Relaxed point defects in SrBi2Ta2O9 (Cmc21)

Each is one defect in a periodic cell, named by the atoms that it adds and removes. Nearby atoms may have rearranged, and its site needn't be the most stable one. Unless it was free, the lattice is the bulk crystal's, which may come from another functional.

One interstitial Sr atom (Bi16O72Sr9Ta16, charge +2), loosely relaxed in r2SCAN:
113
Lattice="0 0 -11.1166 0 11.1051 -5.5583 12.5642 -2.7763 0" pbc="T T T"
O 10.571 8.428 -15.506
O 1.682 8.378 -15.402
O 6.256 8.423 -15.136
O 12.503 3.904 -14.1
O 3.935 7.316 -14.092
Ta 10.495 4.181 -13.984
O 8.601 4.612 -14.029
Ta 2.104 6.995 -14.017
Sr 12.534 6.95 -13.988
Bi 5.059 4.072 -13.692
Bi 7.545 6.948 -13.603
Bi 5.003 9.56 -13.556
O 10.399 2.696 -12.733
O 2.055 5.519 -12.711
O 10.54 8.234 -12.746
O 1.745 2.731 -12.628
O 10.864 5.48 -12.589
O 1.638 8.286 -12.619
O 6.33 2.818 -12.434
O 6.264 5.522 -12.426
O 6.26 8.247 -12.339
O 8.599 6.671 -11.512
O 8.576 0.981 -11.421
O 12.488 1.597 -11.328
Ta 2.026 4.161 -11.311
O 3.919 9.294 -11.315
Sr 12.553 -1.385 -11.219
Ta 10.413 1.374 -11.222
Sr 12.501 4.149 -11.187
Bi 7.665 4.386 -11.185
Ta 10.447 6.948 -11.224
O 12.521 7.141 -11.222
Ta 2.095 9.696 -11.239
O 3.882 3.949 -11.047
Bi 7.509 -1.233 -10.791
Bi 5.085 7.065 -10.779
Bi 5.139 1.599 -10.736
O 2.093 0.067 -9.956
O 10.41 8.409 -9.954
O 10.359 2.839 -9.936
O 1.872 5.583 -9.893
O 10.778 0.052 -9.823
O 6.713 2.734 -9.839
O 1.667 2.852 -9.82
O 10.615 5.588 -9.811
O 1.662 8.374 -9.83
O 6.567 5.728 -9.715
O 6.255 0.033 -9.545
O 6.236 8.401 -9.462
O 3.923 1.795 -8.615
O 8.599 -1.175 -8.476
O 0.022 1.164 -8.512
Ta 2.072 1.363 -8.467
O 12.399 3.997 -8.502
Sr 3.438 4.24 -8.503
Ta 1.981 7.022 -8.455
O 3.846 6.996 -8.536
Ta 10.499 -1.394 -8.434
Sr 12.465 1.421 -8.435
Ta 10.371 4.16 -8.41
Sr 12.475 6.961 -8.432
O 8.446 4.371 -8.287
Bi 6.335 4.029 -8.086
Bi 7.604 7.129 -7.997
Bi 4.978 9.708 -7.968
Bi 7.768 0.95 -7.94
O 2.084 -0.077 -7.158
O 10.407 2.643 -7.17
O 10.425 8.224 -7.193
O 10.879 -0.069 -7.064
O 1.728 2.781 -7.101
O 1.873 5.516 -7.137
O 1.649 8.303 -7.066
O 10.724 5.488 -7.021
O 6.284 -0.137 -6.784
O 6.297 8.414 -6.777
O 6.466 5.782 -6.714
O 6.778 2.548 -6.594
O 3.905 3.929 -5.878
O 8.665 0.758 -5.763
O 3.928 9.33 -5.823
O 0.006 9.956 -5.768
O 12.493 1.605 -5.654
Sr 12.527 4.157 -5.651
Ta 2.077 9.718 -5.681
Sr 12.563 -1.405 -5.637
Ta 10.475 1.366 -5.634
Ta 2.079 4.164 -5.612
O 8.597 6.781 -5.551
Ta 10.452 6.956 -5.646
Bi 5.173 1.632 -5.304
Bi 5.046 7.105 -5.278
Bi 7.552 -1.231 -5.166
Bi 7.72 4.488 -5.021
O 2.095 0.058 -4.397
O 10.308 2.849 -4.392
O 1.694 2.809 -4.286
O 2.077 5.626 -4.35
O 10.839 5.596 -4.279
O 10.855 0.033 -4.245
O 6.257 0.116 -4.02
O 6.332 2.964 -4.014
O 6.22 5.657 -3.968
O 8.576 -1.045 -2.959
O 3.971 1.752 -3.049
O 12.554 -1.633 -2.933
Ta 10.461 -1.365 -2.874
Ta 2.146 1.373 -2.92
Sr 12.54 1.376 -2.87
Bi 7.569 1.244 -2.437
O 2.147 -0.073 -1.624
O 10.829 -0.072 -1.484
O 6.221 0.002 -1.238

One interstitial Sr atom (Bi16O72Sr9Ta16, charge +3, atomic moments summing to 0.9 μB), loosely relaxed in r2SCAN:
113
Lattice="0 0 -11.1166 0 11.1051 -5.5583 12.5642 -2.7763 0" pbc="T T T"
O 10.549 8.417 -15.512
O 1.666 8.368 -15.409
O 6.242 8.454 -15.112
O 3.928 7.318 -14.151
O 12.51 3.899 -14.1
Ta 10.499 4.171 -13.982
O 8.59 4.585 -14.01
Sr 12.529 6.948 -13.994
Ta 2.087 6.985 -14.018
Bi 5.035 4.082 -13.668
Bi 7.522 6.992 -13.6
Bi 4.996 9.607 -13.546
O 10.517 8.216 -12.755
O 10.41 2.683 -12.74
O 2.073 5.523 -12.702
O 1.757 2.727 -12.631
O 10.864 5.469 -12.591
O 1.648 8.285 -12.629
O 6.306 2.811 -12.42
O 6.261 5.537 -12.44
O 6.246 8.267 -12.335
O 8.596 6.634 -11.483
O 8.563 1.008 -11.394
O 12.503 1.579 -11.328
Ta 2.033 4.153 -11.3
O 12.533 7.149 -11.25
O 3.914 9.255 -11.281
Sr 12.549 -1.381 -11.218
Ta 10.411 1.369 -11.22
Sr 12.518 4.132 -11.202
Bi 7.676 4.426 -11.241
Ta 10.456 6.942 -11.225
Ta 2.082 9.693 -11.237
O 3.895 3.901 -11.065
Bi 7.493 -1.203 -10.796
Bi 5.03 7.124 -10.764
Bi 5.061 1.599 -10.731
O 10.425 8.404 -9.96
O 2.084 0.06 -9.948
O 10.401 2.839 -9.946
O 1.923 5.565 -9.886
O 10.775 0.043 -9.823
O 1.68 2.845 -9.817
O 6.63 2.784 -9.821
O 10.687 5.584 -9.819
O 1.647 8.357 -9.839
O 6.529 5.662 -9.698
O 6.234 0.058 -9.543
O 6.235 8.401 -9.463
O 3.926 1.789 -8.634
O 3.869 7.037 -8.568
O 8.586 -1.165 -8.467
O 0.016 1.161 -8.5
Ta 2.071 1.363 -8.461
O 12.446 3.96 -8.498
Sr 3.535 4.242 -8.494
Ta 2 7.017 -8.454
Ta 10.492 -1.402 -8.436
Sr 12.486 1.392 -8.432
Ta 10.453 4.154 -8.421
Sr 12.493 6.973 -8.435
O 8.531 4.399 -8.316
Bi 6.502 4.072 -8.12
Bi 7.619 7.19 -7.961
Bi 4.974 9.702 -7.966
Bi 7.765 0.929 -7.943
O 2.115 -0.078 -7.152
O 10.431 2.638 -7.179
O 10.428 8.212 -7.208
O 10.856 -0.08 -7.061
O 1.743 2.777 -7.105
O 1.932 5.505 -7.14
O 1.661 8.301 -7.069
O 10.783 5.482 -7.027
O 6.279 -0.125 -6.782
O 6.415 5.746 -6.793
O 6.295 8.416 -6.755
O 6.73 2.588 -6.633
O 8.642 0.803 -5.774
O 3.914 3.878 -5.84
O 3.927 9.32 -5.782
O 0.002 9.961 -5.766
O 12.497 1.59 -5.668
Ta 10.455 6.947 -5.66
Ta 2.067 9.717 -5.675
Sr 12.554 -1.4 -5.639
Ta 10.472 1.37 -5.642
Sr 12.535 4.145 -5.646
Ta 2.085 4.153 -5.613
O 8.584 6.762 -5.648
Bi 5.104 1.665 -5.256
Bi 7.532 -1.207 -5.16
Bi 4.969 7.161 -5.2
Bi 7.715 4.485 -4.973
O 2.088 0.041 -4.386
O 10.315 2.851 -4.399
O 2.073 5.614 -4.35
O 1.685 2.797 -4.293
O 10.813 5.59 -4.283
O 10.831 0.031 -4.247
O 6.233 0.116 -4.001
O 6.32 2.969 -4.002
O 6.225 5.687 -3.972
O 3.964 1.76 -3.09
O 12.561 -1.624 -2.926
Ta 10.448 -1.367 -2.876
O 8.561 -1.087 -2.939
Ta 2.129 1.372 -2.917
Sr 12.537 1.361 -2.869
Bi 7.543 1.253 -2.421
O 2.165 -0.073 -1.616
O 10.814 -0.079 -1.481
O 6.204 0.001 -1.228

One interstitial Ta atom (Bi16O72Sr8Ta17, charge +5), loosely relaxed in r2SCAN:
113
Lattice="0 0 -11.1166 0 11.1051 -5.5583 12.5642 -2.7763 0" pbc="T T T"
O 10.402 8.474 -15.539
O 1.729 8.393 -15.381
O 6.35 8.324 -15.091
O 8.584 4.505 -14.203
O 3.98 7.299 -14.113
O 12.546 3.997 -14.029
Ta 10.447 4.193 -14.018
Ta 2.133 6.985 -13.972
Sr 0.02 9.726 -13.993
Bi 7.483 6.699 -13.578
Bi 5.079 9.49 -13.576
O 10.459 8.269 -12.787
O 10.391 2.716 -12.717
O 2.094 5.516 -12.697
O 1.823 2.775 -12.585
O 10.72 5.488 -12.582
O 1.76 8.319 -12.587
O 5.97 2.752 -12.524
O 6.134 5.377 -12.524
O 6.317 8.214 -12.319
O 8.573 0.99 -11.307
O 12.557 1.676 -11.281
O 8.617 6.64 -11.295
Ta 10.526 7.1 -11.28
O 12.507 7.122 -11.253
Sr 0.032 1.385 -11.198
Ta 10.388 1.375 -11.239
Ta 1.918 4.221 -11.196
Sr 12.559 4.24 -11.219
O 3.993 9.409 -11.199
Ta 2.127 9.727 -11.196
O 3.916 4.057 -11.051
Ta 5.748 4.117 -11.085
Bi 7.593 -1.312 -10.755
Bi 4.943 7.331 -10.754
Bi 4.868 1.07 -10.656
Bi 8.747 4.536 -10.678
O 10.362 2.924 -9.984
O 2.114 0.085 -9.944
O 6.21 2.694 -9.863
O 10.651 5.536 -9.923
O 2.013 5.676 -9.908
O 10.468 8.471 -9.949
O 10.886 0.125 -9.818
O 1.712 2.845 -9.82
O 6.276 5.459 -9.807
O 1.709 8.403 -9.816
O 6.241 -0.086 -9.504
O 6.317 8.412 -9.521
Ta 10.49 -1.298 -8.472
O 8.625 -0.962 -8.546
O -0.001 1.169 -8.528
O 3.97 1.61 -8.542
O 12.528 3.975 -8.522
O 8.663 4.555 -8.529
O 3.983 7.345 -8.523
Ta 2.087 1.402 -8.429
Sr 0.042 4.181 -8.379
Ta 2.147 6.989 -8.427
Sr 0.019 9.779 -8.406
Ta 10.6 4.155 -8.286
Bi 7.612 1.151 -7.948
Bi 7.528 6.745 -7.93
Bi 5.032 9.545 -7.947
Bi 4.898 3.928 -7.752
O 10.462 2.655 -7.172
O 2.122 5.517 -7.152
O 10.452 8.251 -7.199
O 2.032 -0.057 -7.123
O 1.776 2.754 -7.051
O 10.885 -0.055 -7.031
O 10.896 5.518 -7.016
O 1.701 8.304 -7.043
O 6.284 2.614 -6.835
O 6.223 5.441 -6.823
O 6.332 -0.152 -6.75
O 6.323 8.252 -6.74
O 8.606 6.57 -5.858
O 8.618 1.011 -5.814
O 0.018 4.414 -5.752
O 3.974 3.847 -5.7
O 12.55 7.204 -5.707
O 3.987 9.442 -5.708
Ta 2.1 9.713 -5.655
Ta 10.47 1.347 -5.621
Sr 0.056 1.414 -5.627
Ta 2.051 4.19 -5.636
Sr 0.04 6.966 -5.557
Ta 10.465 6.982 -5.636
Bi 5.066 1.318 -5.321
Bi 7.611 4.297 -5.263
Bi 7.6 -1.267 -5.153
Bi 5.013 7.11 -5.221
O 2.014 0.083 -4.37
O 10.492 2.856 -4.401
O 2.088 5.64 -4.352
O 10.882 0.063 -4.255
O 1.692 2.868 -4.259
O 10.822 5.648 -4.264
O 6.301 2.792 -4.166
O 6.248 5.559 -4.107
O 6.291 0.052 -3.981
O 3.942 1.747 -3.171
Bi 4.854 3.902 -3.05
O 8.624 -0.915 -2.931
O 0.014 1.214 -2.894
Ta 2.094 1.419 -2.876
Sr 0.002 4.223 -2.867
Ta 10.469 -1.339 -2.838
Bi 7.482 1.215 -2.389
O 2.131 -0.048 -1.599
O 10.882 -0.018 -1.459
O 6.25 -0.084 -1.147

One interstitial Bi atom (Bi17O72Sr8Ta16, charge +5), loosely relaxed in r2SCAN:
113
Lattice="0 0 -11.1166 0 11.1051 -5.5583 12.5642 -2.7763 0" pbc="T T T"
O 10.389 8.522 -15.591
O 1.722 8.381 -15.384
O 6.354 8.324 -15.089
Ta 10.438 4.159 -14.061
O 8.568 4.49 -14.14
O 3.983 7.294 -14.145
O 12.521 4.027 -14.001
Ta 2.148 6.988 -13.97
Sr 0.043 9.725 -13.993
Bi 7.463 6.76 -13.6
Bi 5.081 9.529 -13.584
O 10.431 8.182 -12.86
O 10.376 2.644 -12.78
O 2.11 5.532 -12.677
O 5.981 2.725 -12.562
O 1.81 2.77 -12.599
O 5.946 5.536 -12.571
O 1.794 8.329 -12.592
O 10.623 5.331 -12.435
O 6.323 8.261 -12.315
O 8.615 0.994 -11.301
Ta 10.453 1.343 -11.256
O 0.027 4.421 -11.291
O 8.612 6.638 -11.275
Ta 10.521 7.126 -11.268
O 12.488 7.127 -11.316
Sr 0.054 1.38 -11.188
Ta 2.023 4.199 -11.191
Sr 0.056 6.985 -11.213
O 3.995 9.494 -11.183
Ta 2.128 9.741 -11.194
O 3.933 3.917 -11.08
Bi 5.955 4.15 -11.049
Bi 9.014 4.497 -10.907
Bi 7.593 -1.289 -10.773
Bi 4.886 7.35 -10.744
Bi 4.832 1.099 -10.632
O 10.47 2.971 -10.069
O 10.458 8.534 -10.009
O 2.079 0.066 -9.928
O 10.723 5.604 -9.871
O 2.035 5.658 -9.889
O 10.882 0.139 -9.785
O 1.708 2.827 -9.815
O 1.7 8.398 -9.83
O 6.178 2.626 -9.689
O 6.038 5.627 -9.615
O 6.233 -0.087 -9.51
O 6.301 8.433 -9.532
O 8.682 4.515 -8.681
O 12.551 -1.617 -8.514
Ta 10.478 -1.317 -8.471
O 8.619 -0.97 -8.525
O 3.959 1.541 -8.539
O 12.529 3.982 -8.49
O 3.957 7.398 -8.523
Ta 2.072 1.404 -8.424
Sr 0.049 4.193 -8.397
Ta 2.131 6.99 -8.423
Sr 0.011 9.755 -8.394
Ta 10.565 4.165 -8.289
Bi 7.531 6.726 -7.961
Bi 5.05 9.564 -7.96
Bi 7.619 1.172 -7.946
Bi 4.905 3.935 -7.752
O 10.431 2.608 -7.238
O 10.436 8.204 -7.25
O 2.013 -0.04 -7.106
O 1.789 2.767 -7.052
O 2.138 5.536 -7.128
O 10.875 -0.1 -7.005
O 10.845 5.468 -6.964
O 1.698 8.314 -7.04
O 6.326 -0.135 -6.759
O 6.296 2.624 -6.81
O 6.245 5.42 -6.809
O 6.331 8.246 -6.759
O 8.595 6.58 -5.85
O 8.62 1.013 -5.815
O 0.009 4.415 -5.772
O 3.972 3.868 -5.658
O 12.526 7.184 -5.711
O 3.988 9.443 -5.688
Ta 2.108 9.706 -5.653
Ta 10.474 1.335 -5.644
Sr 0.068 1.423 -5.622
Ta 2.055 4.193 -5.633
Sr 0.042 6.971 -5.566
Ta 10.448 6.99 -5.634
Bi 5.067 1.322 -5.311
Bi 7.575 -1.284 -5.199
Bi 7.587 4.284 -5.242
Bi 5.019 7.116 -5.233
O 10.479 2.902 -4.461
O 1.972 0.071 -4.354
O 1.685 2.86 -4.261
O 2.041 5.626 -4.325
O 10.874 0.105 -4.227
O 6.283 2.801 -4.154
O 10.786 5.697 -4.193
O 6.241 5.568 -4.092
O 6.305 0.054 -3.993
O 3.935 1.726 -3.168
Bi 4.814 3.907 -3.047
O 12.562 -1.578 -2.902
O 8.633 -0.912 -2.906
Ta 2.086 1.414 -2.869
Ta 10.476 -1.348 -2.839
Sr 0.032 4.226 -2.842
Bi 7.544 1.165 -2.411
O 2.119 -0.042 -1.579
O 10.903 -0.066 -1.438
O 6.281 -0.083 -1.156

One interstitial Bi atom (Bi17O72Sr8Ta16, charge +3), loosely relaxed in r2SCAN:
113
Lattice="0 0 -11.1166 0 11.1051 -5.5583 12.5642 -2.7763 0" pbc="T T T"
O 10.419 8.448 -15.542
O 1.721 8.374 -15.38
O 6.352 8.348 -15.119
O 3.994 7.341 -14.162
Ta 10.56 4.164 -14.12
O 0.015 6.742 -14.076
Ta 2.173 6.982 -13.987
Sr 0.03 9.733 -14.005
O 8.7 4.426 -13.673
Bi 7.421 6.751 -13.563
Bi 5.082 9.58 -13.57
O 10.445 8.227 -12.784
O 10.606 2.72 -12.671
O 2.178 5.522 -12.682
O 1.954 2.754 -12.583
O 5.88 5.606 -12.604
O 1.764 8.304 -12.598
O 5.971 2.608 -12.475
O 10.901 5.427 -12.517
O 6.333 8.306 -12.314
O 8.684 6.485 -11.36
O 8.694 1.116 -11.275
O 0.159 4.336 -11.267
Bi 9.234 4.33 -11.316
O 12.528 7.207 -11.276
Ta 10.552 1.317 -11.218
Sr 0.107 1.387 -11.193
Ta 2.211 4.179 -11.179
Sr 0.137 6.893 -11.2
Ta 10.57 7.075 -11.232
O 3.988 9.501 -11.238
Ta 2.118 9.733 -11.202
O 4.129 3.996 -11.078
Bi 6.312 4.246 -10.901
Bi 7.607 -1.303 -10.758
Bi 4.915 1.212 -10.717
Bi 4.844 7.335 -10.731
O 10.648 2.854 -9.954
O 10.457 8.478 -9.957
O 2.113 0.068 -9.92
O 10.834 5.574 -9.882
O 2.138 5.66 -9.898
O 10.945 0.059 -9.813
O 1.855 2.823 -9.802
O 1.686 8.393 -9.847
O 6.294 8.461 -9.557
O 6.265 -0.059 -9.54
O 6.081 2.587 -9.483
O 5.845 5.75 -9.408
O 8.676 4.444 -8.71
O 8.647 -0.955 -8.593
Ta 10.494 -1.358 -8.468
O -0.001 1.157 -8.52
O 3.914 7.528 -8.539
Ta 2.116 1.388 -8.407
O 3.978 1.515 -8.373
Sr 0.068 4.189 -8.426
Ta 10.5 4.177 -8.367
O 0.039 6.742 -8.441
Ta 2.103 6.985 -8.409
Sr 0.022 9.751 -8.39
Bi 7.413 6.726 -8.094
Bi 7.545 1.24 -8.035
Bi 5.02 9.567 -7.954
Bi 4.864 3.888 -7.822
O 10.467 2.68 -7.164
O 10.476 8.258 -7.208
O 1.998 -0.074 -7.123
O 2.22 5.515 -7.135
O 10.887 -0.071 -7.034
O 1.755 2.753 -7.046
O 10.853 5.508 -7.032
O 1.708 8.311 -7.025
O 6.32 -0.081 -6.789
O 6.24 5.385 -6.809
O 6.302 8.216 -6.806
O 6.344 2.704 -6.746
O 8.633 1.016 -5.779
O 0.043 4.429 -5.752
O 8.592 6.6 -5.836
Ta 10.468 1.333 -5.68
O 3.971 3.773 -5.678
Ta 10.411 6.988 -5.698
O 3.984 9.375 -5.716
O -0.001 9.955 -5.699
Sr 0.071 1.433 -5.622
Ta 2.087 4.175 -5.631
Sr 0.041 6.962 -5.649
Ta 2.107 9.705 -5.643
Bi 7.492 4.267 -5.374
Bi 7.559 -1.214 -5.217
Bi 5.027 1.416 -5.246
Bi 5.019 7.124 -5.231
O 2.03 0.068 -4.364
O 10.454 2.849 -4.399
O 10.914 0.08 -4.252
O 1.714 2.848 -4.25
O 2.121 5.624 -4.339
O 10.778 5.635 -4.25
O 6.305 2.833 -4.076
O 6.25 5.534 -4.095
O 6.302 0.093 -3.99
O 3.969 1.673 -3.169
Ta 10.469 -1.323 -2.865
O 8.645 -0.936 -2.924
O 0.047 1.201 -2.89
Ta 2.123 1.397 -2.873
Bi 4.896 3.965 -2.832
Sr 0.092 4.185 -2.82
Bi 7.475 1.26 -2.404
O 2.149 -0.061 -1.58
O 10.934 -0.046 -1.464
O 6.294 -0.077 -1.126

One interstitial Bi atom (Bi17O72Sr8Ta16, charge +4, atomic moments summing to 0.9 μB), loosely relaxed in r2SCAN:
113
Lattice="0 0 -11.1166 0 11.1051 -5.5583 12.5642 -2.7763 0" pbc="T T T"
O 10.392 8.491 -15.57
O 1.709 8.379 -15.389
O 6.339 8.341 -15.105
O 3.97 7.32 -14.163
Ta 10.46 4.17 -14.087
O 12.552 3.994 -14.031
O 8.594 4.482 -14.027
Ta 2.137 6.982 -13.981
Sr 0.02 9.722 -14
Bi 7.429 6.755 -13.586
Bi 5.071 9.557 -13.587
O 10.417 8.21 -12.829
O 10.448 2.692 -12.729
O 2.139 5.531 -12.677
O 1.879 2.764 -12.595
O 5.893 5.58 -12.591
O 1.773 8.321 -12.596
O 5.947 2.656 -12.511
O 10.741 5.394 -12.504
O 6.311 8.287 -12.314
O 8.639 1.043 -11.274
Ta 10.488 1.325 -11.25
O 0.083 4.373 -11.297
O 8.631 6.555 -11.303
Ta 10.527 7.104 -11.267
O 12.492 7.167 -11.305
Sr 0.07 1.385 -11.196
Ta 2.112 4.189 -11.189
Sr 0.086 6.935 -11.226
O 3.978 9.498 -11.195
Ta 2.11 9.735 -11.199
O 4.029 3.983 -11.088
Bi 6.126 4.2 -10.974
Bi 9.125 4.403 -11.044
Bi 7.583 -1.283 -10.773
Bi 4.857 7.354 -10.748
Bi 4.842 1.155 -10.64
O 10.566 2.907 -10.024
O 10.447 8.501 -9.987
O 2.071 0.063 -9.931
O 10.777 5.57 -9.905
O 2.059 5.655 -9.89
O 10.909 0.101 -9.805
O 1.776 2.822 -9.815
O 1.672 8.391 -9.84
O 6.084 2.615 -9.552
O 6.235 -0.073 -9.525
O 5.895 5.705 -9.462
O 6.289 8.447 -9.542
O 8.686 4.456 -8.786
O 8.622 -0.952 -8.563
O 12.55 -1.62 -8.519
Ta 10.471 -1.327 -8.475
O 3.956 1.483 -8.488
O 12.539 3.968 -8.463
O 3.921 7.464 -8.525
Ta 2.074 1.39 -8.418
Sr 0.055 4.187 -8.418
Ta 2.109 6.99 -8.419
Sr 12.562 6.98 -8.397
Ta 10.544 4.162 -8.319
Bi 7.575 1.212 -7.975
Bi 7.433 6.732 -8.044
Bi 5.022 9.572 -7.949
Bi 4.889 3.931 -7.773
O 10.419 2.637 -7.21
O 10.429 8.226 -7.232
O 1.995 -0.056 -7.111
O 1.775 2.757 -7.053
O 2.165 5.527 -7.131
O 10.873 -0.086 -7.024
O 10.818 5.489 -7.007
O 1.676 8.311 -7.04
O 6.31 -0.107 -6.775
O 6.311 2.662 -6.768
O 6.239 5.399 -6.795
O 6.301 8.226 -6.788
O 8.618 1.011 -5.806
O 0.01 4.417 -5.776
O 8.58 6.578 -5.813
Ta 10.466 1.332 -5.655
O 3.959 3.827 -5.651
Ta 10.413 6.989 -5.659
O 12.527 7.184 -5.721
O 3.967 9.411 -5.718
Ta 2.087 9.704 -5.655
Sr 0.058 1.426 -5.626
Ta 2.063 4.184 -5.634
Sr 0.028 6.965 -5.595
Bi 5.041 1.376 -5.286
Bi 7.544 4.298 -5.267
Bi 7.554 -1.243 -5.204
Bi 5.002 7.118 -5.223
O 1.98 0.068 -4.359
O 10.475 2.876 -4.438
O 1.677 2.853 -4.26
O 2.064 5.622 -4.334
O 10.881 0.086 -4.243
O 10.8 5.662 -4.234
O 6.278 2.819 -4.103
O 6.225 5.565 -4.085
O 6.292 0.084 -3.996
O 3.935 1.706 -3.174
Ta 10.453 -1.344 -2.855
O 8.624 -0.924 -2.927
O 0.005 1.199 -2.892
Ta 2.085 1.405 -2.876
Bi 4.828 3.914 -2.928
Sr 0.046 4.21 -2.835
Bi 7.48 1.225 -2.406
O 2.117 -0.05 -1.585
O 10.901 -0.058 -1.459
O 6.275 -0.084 -1.147

O in place of one Sr atom (Bi16O73Sr7Ta16, charge -2), loosely relaxed in r2SCAN:
112
Lattice="0 0 -11.1166 0 11.1051 -5.5583 12.5642 -2.7763 0" pbc="T T T"
O 12.09 8.066 -16.23
O 1.721 8.396 -15.433
O 9.857 8.426 -15.431
O 6.332 8.423 -15.096
O 8.631 4.572 -14.147
O 0.009 6.728 -14.1
O 3.966 7.323 -14.129
Ta 10.486 4.187 -14.026
Ta 2.116 6.959 -14.021
Sr 0.034 9.736 -13.963
Bi 4.994 3.965 -13.503
Bi 7.557 6.76 -13.533
Bi 5.048 9.558 -13.503
O 10.448 2.722 -12.771
O 1.699 2.78 -12.675
O 2.119 5.501 -12.746
O 10.426 8.246 -12.75
O 10.871 5.514 -12.634
O 1.721 8.292 -12.637
O 6.275 2.665 -12.327
O 6.266 5.452 -12.34
O 6.316 8.237 -12.336
O 8.634 1.044 -11.356
O 12.556 1.698 -11.335
O 3.909 3.761 -11.336
O 8.606 6.543 -11.326
O 12.562 7.176 -11.291
O 3.964 9.361 -11.342
Ta 10.518 1.346 -11.229
Ta 2.036 4.114 -11.239
Sr 0.001 6.963 -11.213
Ta 10.451 6.955 -11.244
Ta 2.115 9.74 -11.24
Bi 7.586 -1.204 -10.678
Bi 4.997 1.574 -10.711
Bi 7.536 4.34 -10.742
Bi 5.056 7.109 -10.748
O 10.488 2.866 -9.985
O 2.087 5.64 -9.978
O 10.441 8.421 -9.987
O 2.181 0.011 -9.912
O 1.707 8.382 -9.859
O 10.802 0.078 -9.816
O 1.679 2.871 -9.815
O 10.853 5.611 -9.848
O 6.259 2.895 -9.554
O 6.274 5.655 -9.563
O 6.329 8.437 -9.567
O 6.267 0.12 -9.526
O 3.889 1.796 -8.567
O 8.591 4.518 -8.579
O 3.969 7.303 -8.582
Ta 10.433 -1.39 -8.518
Ta 2.014 1.41 -8.521
O 0 6.733 -8.483
Ta 2.12 6.95 -8.474
Sr 12.561 6.948 -8.504
O 12.501 -1.617 -8.413
O 8.581 -0.859 -8.427
Sr 12.525 1.393 -8.438
Ta 10.455 4.19 -8.447
Bi 4.991 3.98 -7.952
Bi 5.116 9.568 -8.009
Bi 7.559 1.215 -7.942
Bi 7.588 6.744 -7.929
O 10.364 8.183 -7.262
O 2.084 -0.05 -7.168
O 10.423 2.676 -7.22
O 2.136 5.477 -7.2
O 1.683 2.735 -7.075
O 1.774 8.29 -7.066
O 10.819 -0.044 -7.045
O 10.766 5.483 -7.05
O 6.268 -0.076 -6.751
O 6.259 2.694 -6.758
O 6.264 5.456 -6.776
O 6.346 8.237 -6.78
O 0.068 9.775 -6
O 12.559 1.665 -5.777
O 3.934 3.775 -5.766
O 8.57 6.554 -5.781
Sr 12.543 -1.395 -5.69
O 8.592 1.049 -5.725
Ta 10.464 1.362 -5.687
Ta 2.075 4.138 -5.683
Sr 0.003 6.968 -5.669
O 4.06 9.35 -5.719
Ta 2.249 9.72 -5.686
Ta 10.434 7.019 -5.647
Bi 7.585 -1.174 -5.173
Bi 5.002 1.582 -5.159
Bi 7.548 4.336 -5.19
Bi 5.077 7.109 -5.196
O 2.125 0.068 -4.388
O 10.476 2.898 -4.44
O 2.103 5.633 -4.413
O 10.882 0.069 -4.293
O 1.671 2.826 -4.306
O 10.895 5.671 -4.301
O 6.27 0.087 -3.968
O 6.284 2.885 -3.986
O 6.28 5.651 -4.002
O 8.652 -0.982 -3.024
O 0.001 1.117 -3.049
O 3.908 1.806 -3.021
Sr 12.56 1.41 -2.873
Ta 10.518 -1.372 -2.847
Ta 2.044 1.403 -2.845
Bi 7.585 1.215 -2.366
O 2.24 -0.094 -1.632
O 10.847 -0.01 -1.548
O 6.315 -0.109 -1.215
